Relaxed structures: Cmcm Y3Ge4(001) on Pnma Sr2Sn(001)

4 cells of Y3Ge4(001) on 2 of Sr2Sn(001), with [100] along [100]; the film is strained by +3.1% and +0.6% in the plane and −1.2% along its normal. The learned potential PET-MAD placed the film on the substrate, for up to three pairs of terminations. DFT then relaxed up to 6 Å on each side of the interface, with the rest of the substrate held and the rest of the film rigid, and the same atoms of each slab alone.

The interface (32 Ge, 20 Sn, 40 Sr and 24 Y atoms), relaxed in r2SCAN+rVV10:
116
Lattice="0 8.3881 0 -10.7009 0 0 0 0 51.2" pbc="T T F"
Sr -6.688 3.938 6.838
Sr -1.338 3.938 6.838
Sn -9.364 2.15 7.579
Sn -4.013 2.15 7.579
Sr -9.37 7.216 7.552
Sr -4.02 7.216 7.552
Sr -6.691 1.193 9.252
Sr -1.341 1.193 9.252
Sn -6.693 6.256 9.469
Sn -1.342 6.256 9.469
Sr -9.364 4.05 10.324
Sr -4.014 4.05 10.324
Sr -9.363 8.209 11.69
Sr -4.013 8.209 11.69
Sn -6.688 2.107 12.437
Sn -1.338 2.107 12.437
Sr -6.688 5.503 12.772
Sr -1.338 5.503 12.772
Sr -9.363 2.885 14.258
Sr -4.013 2.885 14.258
Sn -9.363 6.281 14.592
Sn -4.013 6.281 14.592
Sr -6.688 0.179 15.339
Sr -1.338 0.179 15.339
Sr -6.688 4.373 16.729
Sr -1.338 4.373 16.729
Sn -9.363 2.087 17.476
Sn -4.013 2.087 17.476
Sr -9.363 7.079 17.811
Sr -4.013 7.079 17.811
Sr -6.688 1.309 19.297
Sr -1.338 1.309 19.297
Sn -6.688 6.301 19.631
Sn -1.338 6.301 19.631
Sr -9.363 4.015 20.378
Sr -4.013 4.015 20.378
Sr -9.363 8.209 21.768
Sr -4.013 8.209 21.768
Sn -6.688 2.107 22.515
Sn -1.338 2.107 22.515
Sr -6.688 5.503 22.849
Sr -1.338 5.503 22.849
Sr -9.363 2.885 24.335
Sr -4.013 2.885 24.335
Sn -9.363 6.281 24.67
Sn -4.013 6.281 24.67
Sr -6.688 0.179 25.417
Sr -1.338 0.179 25.417
Sr -6.658 4.143 26.646
Sr -1.384 4.162 26.928
Sn -9.354 2.039 27.555
Sn -3.998 2.098 27.663
Sr -9.475 7.187 27.786
Sr -3.88 7.184 27.85
Sn -6.659 6.189 29.016
Sr -6.6 1.068 29.777
Sn -1.373 6.216 29.756
Sr -1.195 1.193 29.951
Sr -9.231 4.322 30.051
Sr -4.398 4.345 30.62
Ge -1.409 4.149 31.388
Ge -7.189 6.562 31.531
Ge -4.076 0.32 32.17
Ge -9.308 2.28 32.422
Y -1.944 6.633 32.991
Ge -10.452 0.175 33.21
Ge -5.081 2.401 33.228
Ge -5.024 6.501 33.206
Ge -10.37 4.481 33.321
Y -7.344 0.306 33.392
Y -2.005 2.279 33.395
Y -7.359 4.324 33.37
Ge -1.306 0.212 35.329
Ge -1.36 4.446 35.302
Y -4.266 4.454 35.34
Y -9.639 6.544 35.322
Ge -6.677 6.523 35.289
Y -4.255 0.236 35.362
Y -9.619 2.317 35.431
Ge -6.655 2.328 35.387
Ge -10.393 0.244 37.306
Ge -5.043 2.341 37.306
Ge -10.393 4.438 37.306
Ge -5.043 6.535 37.306
Y -7.295 0.235 37.469
Y -1.945 2.332 37.469
Y -7.295 4.429 37.469
Y -1.945 6.526 37.469
Ge -3.747 0.248 38.831
Ge -9.098 2.345 38.831
Ge -3.747 4.442 38.831
Ge -9.098 6.539 38.831
Y -0.179 0.245 40.209
Y -5.53 2.342 40.209
Y -0.179 4.439 40.209
Y -5.53 6.536 40.209
Ge -7.785 0.242 40.347
Ge -2.435 2.339 40.347
Ge -7.785 4.436 40.347
Ge -2.435 6.533 40.347
Y -3.159 0.243 42.349
Y -8.509 2.34 42.349
Y -3.159 4.437 42.349
Y -8.509 6.534 42.349
Ge -6.105 0.246 42.374
Ge -0.755 2.343 42.374
Ge -6.105 4.44 42.374
Ge -0.755 6.538 42.374
Ge -7.706 0.241 44.383
Y -0.232 0.243 44.361
Y -5.582 2.34 44.361
Ge -2.356 2.338 44.383
Ge -7.706 4.435 44.383
Y -0.232 4.437 44.361
Y -5.582 6.534 44.361
Ge -2.356 6.532 44.383

The strained slab of Cmcm Y3Ge4(001) alone (32 Ge and 24 Y atoms), relaxed in r2SCAN+rVV10:
56
Lattice="0 8.3881 0 -10.7009 0 0 0 0 25.6" pbc="T T F"
Ge -4.393 0.206 6.652
Ge -4.393 4.4 6.652
Ge -9.315 2.303 6.796
Ge -9.315 6.497 6.796
Ge -10.548 0.205 7.646
Ge -10.548 4.399 7.646
Y -7.335 0.205 7.8
Y -2.015 2.301 7.771
Y -7.335 4.399 7.8
Y -2.015 6.495 7.771
Ge -4.997 2.303 8.019
Ge -4.997 6.497 8.019
Ge -1.304 0.202 9.855
Ge -6.684 2.299 9.879
Ge -1.304 4.396 9.855
Ge -6.684 6.493 9.879
Y -4.214 0.206 9.995
Y -9.616 2.303 9.965
Y -4.214 4.4 9.995
Y -9.616 6.497 9.965
Ge -10.377 0.209 11.882
Ge -5.026 2.306 11.882
Ge -10.377 4.403 11.882
Ge -5.026 6.5 11.882
Y -7.279 0.2 12.046
Y -1.928 2.297 12.046
Y -7.279 4.394 12.046
Y -1.928 6.491 12.046
Ge -3.731 0.213 13.408
Ge -9.081 2.31 13.408
Ge -3.731 4.407 13.408
Ge -9.081 6.504 13.408
Y -0.163 0.21 14.785
Y -5.513 2.307 14.785
Y -0.163 4.404 14.785
Y -5.513 6.501 14.785
Ge -7.769 0.207 14.924
Ge -2.418 2.304 14.924
Ge -7.769 4.401 14.924
Ge -2.418 6.498 14.924
Y -3.142 0.208 16.925
Y -8.493 2.305 16.925
Y -3.142 4.402 16.925
Y -8.493 6.499 16.925
Ge -6.089 0.211 16.95
Ge -0.739 2.308 16.95
Ge -6.089 4.405 16.95
Ge -0.739 6.503 16.95
Y -0.216 0.208 18.937
Y -5.566 2.305 18.937
Y -0.216 4.402 18.937
Y -5.566 6.499 18.937
Ge -7.69 0.206 18.96
Ge -2.339 2.303 18.96
Ge -7.69 4.4 18.96
Ge -2.339 6.497 18.96

The interface (32 Ge, 20 Sn, 40 Sr and 24 Y atoms), relaxed in r2SCAN+rVV10:
116
Lattice="0 8.3881 0 -10.7009 0 0 0 0 51.84" pbc="T T F"
Sr -6.688 3.938 6.795
Sr -1.338 3.938 6.795
Sn -9.364 2.15 7.535
Sn -4.013 2.15 7.535
Sr -9.37 7.216 7.508
Sr -4.02 7.216 7.508
Sr -6.691 1.193 9.208
Sr -1.341 1.193 9.208
Sn -6.693 6.256 9.426
Sn -1.342 6.256 9.426
Sr -9.364 4.05 10.281
Sr -4.014 4.05 10.281
Sr -9.363 8.209 11.647
Sr -4.013 8.209 11.647
Sn -6.688 2.107 12.394
Sn -1.338 2.107 12.394
Sr -6.688 5.503 12.728
Sr -1.338 5.503 12.728
Sr -9.363 2.885 14.214
Sr -4.013 2.885 14.214
Sn -9.363 6.281 14.549
Sn -4.013 6.281 14.549
Sr -6.688 0.179 15.296
Sr -1.338 0.179 15.296
Sr -6.688 4.373 16.686
Sr -1.338 4.373 16.686
Sn -9.363 2.087 17.433
Sn -4.013 2.087 17.433
Sr -9.363 7.079 17.767
Sr -4.013 7.079 17.767
Sr -6.688 1.309 19.253
Sr -1.338 1.309 19.253
Sn -6.688 6.301 19.587
Sn -1.338 6.301 19.587
Sr -9.363 4.015 20.334
Sr -4.013 4.015 20.334
Sr -9.363 8.209 21.724
Sr -4.013 8.209 21.724
Sn -6.688 2.107 22.471
Sn -1.338 2.107 22.471
Sr -6.688 5.503 22.806
Sr -1.338 5.503 22.806
Sr -9.363 2.885 24.292
Sr -4.013 2.885 24.292
Sn -9.363 6.281 24.626
Sn -4.013 6.281 24.626
Sr -6.688 0.179 25.373
Sr -1.338 0.179 25.373
Sr -6.717 4.301 26.67
Sr -1.32 4.326 26.786
Sn -3.962 2.027 27.48
Sn -9.312 2.053 27.501
Sr -9.43 7.096 27.873
Sr -3.967 7.144 27.852
Sn -6.724 6.114 29.437
Sr -6.625 1.038 29.455
Sr -1.184 1.346 29.467
Sn -1.383 6.157 29.813
Sr -4.114 4.217 29.995
Sr -9.27 4.197 30.36
Ge -9.893 1.863 32.546
Y -6.495 6.171 32.552
Y -1.226 7.942 32.606
Ge -4.492 8.318 32.743
Y -1.301 4.147 32.778
Ge -4.417 4.014 32.948
Ge -9.682 6.098 32.894
Y -6.61 1.999 33.022
Ge -0.688 1.881 34.674
Y -3.612 1.91 34.849
Y -9.001 4.011 34.805
Ge -0.686 6.097 34.819
Y -3.64 6.17 34.837
Y -9.002 8.206 34.799
Ge -6.046 8.203 34.794
Ge -6.047 4.107 34.851
Ge -9.765 1.923 36.76
Ge -4.371 4.032 36.829
Ge -9.701 6.116 36.823
Ge -4.385 8.235 36.821
Y -6.645 1.937 36.959
Y -1.273 4.016 36.951
Y -6.618 6.141 36.989
Y -1.265 8.213 36.958
Ge -3.127 1.937 38.318
Ge -8.477 4.034 38.318
Ge -3.127 6.131 38.318
Ge -8.477 8.228 38.318
Y -10.266 1.916 39.693
Y -4.915 4.013 39.693
Y -10.266 6.11 39.693
Y -4.915 8.207 39.693
Ge -7.166 1.929 39.855
Ge -1.815 4.026 39.855
Ge -7.166 6.123 39.855
Ge -1.815 8.22 39.855
Y -2.589 1.924 41.773
Y -7.939 4.021 41.773
Y -2.589 6.118 41.773
Y -7.939 8.215 41.773
Ge -5.479 1.922 41.887
Ge -0.129 4.019 41.887
Ge -5.479 6.116 41.887
Ge -0.129 8.213 41.887
Ge -7.187 1.921 43.788
Ge -1.837 4.019 43.788
Ge -7.187 6.115 43.788
Ge -1.837 8.213 43.788
Y -10.224 1.925 43.993
Y -4.874 4.022 43.993
Y -10.224 6.12 43.993
Y -4.874 8.217 43.993
Ge -2.502 1.926 45.085
Ge -7.853 4.023 45.085
Ge -2.502 6.12 45.085
Ge -7.853 8.217 45.085

The strained slab of Cmcm Y3Ge4(001) alone (32 Ge and 24 Y atoms), relaxed in r2SCAN+rVV10:
56
Lattice="0 8.3881 0 -10.7009 0 0 0 0 25.6" pbc="T T F"
Ge -9.818 1.921 6.631
Ge -4.467 4.018 6.631
Ge -9.818 6.115 6.631
Ge -4.467 8.212 6.63
Y -6.549 1.923 6.678
Y -1.198 4.02 6.677
Y -6.548 6.117 6.677
Y -1.198 8.214 6.677
Y -3.633 1.922 8.691
Ge -0.682 1.923 8.655
Y -8.984 4.019 8.69
Ge -6.033 4.02 8.655
Y -3.633 6.116 8.691
Ge -0.682 6.117 8.655
Y -8.984 8.213 8.691
Ge -6.033 8.214 8.655
Ge -9.71 1.923 10.685
Ge -4.359 4.02 10.685
Ge -9.71 6.117 10.685
Ge -4.359 8.214 10.685
Y -6.605 1.923 10.83
Y -1.254 4.02 10.83
Y -6.605 6.117 10.83
Y -1.254 8.214 10.83
Ge -3.093 1.929 12.188
Ge -8.443 4.026 12.188
Ge -3.093 6.123 12.188
Ge -8.443 8.22 12.188
Y -10.232 1.908 13.563
Y -4.882 4.005 13.563
Y -10.232 6.102 13.563
Y -4.882 8.199 13.563
Ge -7.132 1.921 13.725
Ge -1.782 4.018 13.725
Ge -7.132 6.115 13.725
Ge -1.782 8.212 13.725
Y -2.555 1.916 15.643
Y -7.906 4.013 15.643
Y -2.555 6.11 15.643
Y -7.906 8.207 15.643
Ge -5.445 1.914 15.757
Ge -0.095 4.011 15.757
Ge -5.445 6.108 15.757
Ge -0.095 8.205 15.757
Ge -7.153 1.913 17.657
Ge -1.803 4.01 17.657
Ge -7.153 6.107 17.657
Ge -1.803 8.204 17.657
Y -10.19 1.917 17.863
Y -4.84 4.014 17.863
Y -10.19 6.111 17.863
Y -4.84 8.208 17.863
Ge -2.469 1.917 18.955
Ge -7.819 4.014 18.955
Ge -2.469 6.112 18.955
Ge -7.819 8.209 18.955

The interface (32 Ge, 20 Sn, 40 Sr and 24 Y atoms), relaxed in r2SCAN+rVV10:
116
Lattice="0 8.3881 0 -10.7009 0 0 0 0 51.2" pbc="T T F"
Sr -6.688 3.938 6.658
Sr -1.338 3.938 6.658
Sn -9.364 2.15 7.399
Sn -4.013 2.15 7.399
Sr -9.37 7.216 7.371
Sr -4.02 7.216 7.371
Sr -6.691 1.193 9.071
Sr -1.341 1.193 9.071
Sn -6.693 6.256 9.289
Sn -1.342 6.256 9.289
Sr -9.364 4.05 10.144
Sr -4.014 4.05 10.144
Sr -9.363 8.209 11.51
Sr -4.013 8.209 11.51
Sn -6.688 2.107 12.257
Sn -1.338 2.107 12.257
Sr -6.688 5.503 12.591
Sr -1.338 5.503 12.591
Sr -9.363 2.885 14.077
Sr -4.013 2.885 14.077
Sn -9.363 6.281 14.411
Sn -4.013 6.281 14.411
Sr -6.688 0.179 15.159
Sr -1.338 0.179 15.159
Sr -6.688 4.373 16.549
Sr -1.338 4.373 16.549
Sn -9.363 2.087 17.296
Sn -4.013 2.087 17.296
Sr -9.363 7.079 17.63
Sr -4.013 7.079 17.63
Sr -6.688 1.309 19.116
Sr -1.338 1.309 19.116
Sn -6.688 6.301 19.45
Sn -1.338 6.301 19.45
Sr -9.363 4.015 20.197
Sr -4.013 4.015 20.197
Sr -9.363 8.209 21.587
Sr -4.013 8.209 21.587
Sn -6.688 2.107 22.334
Sn -1.338 2.107 22.334
Sr -6.688 5.503 22.669
Sr -1.338 5.503 22.669
Sr -9.363 2.885 24.155
Sr -4.013 2.885 24.155
Sn -9.363 6.281 24.489
Sn -4.013 6.281 24.489
Sr -6.688 0.179 25.236
Sr -1.338 0.179 25.236
Sr -6.652 4.331 26.542
Sr -1.41 4.295 26.62
Sn -9.448 2.029 27.315
Sn -4.063 2.018 27.32
Sr -3.968 7.123 27.784
Sr -9.436 7.162 27.752
Sr -1.425 1.29 29.328
Sn -6.624 6.158 29.346
Sr -6.904 1.082 29.382
Sr -9.208 4.269 29.826
Sn -1.334 6.096 29.823
Sr -4.096 3.989 30.056
Ge -2.799 1.81 32.164
Ge -2.856 6.055 32.246
Ge -8.301 8.24 32.191
Ge -8.13 3.681 32.512
Y -6.085 6.051 32.587
Y -0.592 7.983 32.656
Y -0.69 3.959 32.777
Y -5.966 1.787 32.894
Ge -9.132 5.964 33.314
Ge -3.877 3.92 33.382
Ge -3.978 8.08 33.551
Ge -9.537 1.795 33.905
Y -2.532 1.775 35.28
Y -2.552 6.011 35.333
Y -7.907 8.055 35.335
Y -7.907 3.92 35.423
Ge -5.65 6.015 35.541
Ge -5.661 1.8 35.626
Ge -0.351 3.918 35.607
Ge -0.335 8.077 35.574
Y -10.229 1.81 37.507
Ge -7.319 1.789 37.506
Y -4.879 3.907 37.507
Ge -1.968 3.886 37.506
Y -10.229 6.004 37.507
Ge -7.319 5.983 37.506
Y -4.879 8.101 37.507
Ge -1.968 8.08 37.506
Ge -5.658 1.82 39.486
Ge -0.307 3.917 39.486
Ge -5.658 6.014 39.486
Ge -0.307 8.111 39.486
Y -2.56 1.81 39.649
Y -7.91 3.908 39.649
Y -2.56 6.005 39.649
Y -7.91 8.102 39.649
Ge -9.69 1.814 41.034
Ge -4.339 3.911 41.034
Ge -9.69 6.008 41.034
Ge -4.339 8.105 41.034
Y -6.106 1.811 42.41
Y -0.756 3.908 42.41
Y -6.106 6.005 42.41
Y -0.756 8.102 42.41
Ge -3.015 1.814 42.544
Ge -8.366 3.91 42.544
Ge -3.015 6.008 42.544
Ge -8.366 8.105 42.544
Y -9.075 1.814 44.492
Y -3.725 3.912 44.492
Y -9.075 6.009 44.492
Y -3.725 8.105 44.492
Ge -1.509 1.807 44.586
Ge -6.859 3.904 44.586
Ge -1.509 6.001 44.586
Ge -6.859 8.098 44.586

The strained slab of Cmcm Y3Ge4(001) alone (32 Ge and 24 Y atoms), relaxed in r2SCAN+rVV10:
56
Lattice="0 8.3881 0 -10.7009 0 0 0 0 25.6" pbc="T T F"
Ge -2.764 1.821 6.597
Ge -8.116 3.919 6.601
Ge -2.764 6.016 6.597
Ge -8.116 8.113 6.601
Y -5.985 1.821 7.129
Y -0.633 3.918 7.128
Y -5.985 6.015 7.129
Y -0.633 8.112 7.128
Ge -9.173 1.821 7.771
Ge -3.821 3.918 7.765
Ge -9.174 6.015 7.772
Ge -3.821 8.112 7.766
Y -2.583 1.821 9.733
Y -7.934 3.918 9.735
Y -2.583 6.015 9.733
Y -7.934 8.112 9.735
Ge -5.716 1.833 9.984
Ge -0.366 3.93 9.983
Ge -5.716 6.027 9.984
Ge -0.366 8.124 9.983
Y -10.274 1.833 11.877
Ge -7.363 1.811 11.875
Y -4.923 3.93 11.877
Ge -2.013 3.908 11.875
Y -10.274 6.027 11.877
Ge -7.363 6.005 11.875
Y -4.923 8.124 11.877
Ge -2.013 8.102 11.875
Ge -5.702 1.842 13.855
Ge -0.352 3.939 13.855
Ge -5.702 6.036 13.855
Ge -0.352 8.133 13.855
Y -2.604 1.833 14.018
Y -7.955 3.93 14.018
Y -2.604 6.027 14.018
Y -7.955 8.124 14.018
Ge -9.734 1.837 15.404
Ge -4.383 3.934 15.404
Ge -9.734 6.031 15.404
Ge -4.383 8.128 15.404
Y -6.151 1.833 16.78
Y -0.8 3.93 16.78
Y -6.151 6.028 16.78
Y -0.8 8.125 16.78
Ge -3.059 1.836 16.914
Ge -8.41 3.933 16.914
Ge -3.059 6.03 16.914
Ge -8.41 8.127 16.914
Y -9.12 1.837 18.862
Y -3.769 3.934 18.862
Y -9.12 6.031 18.862
Y -3.769 8.128 18.862
Ge -1.553 1.83 18.955
Ge -6.904 3.927 18.955
Ge -1.553 6.024 18.955
Ge -6.904 8.121 18.955
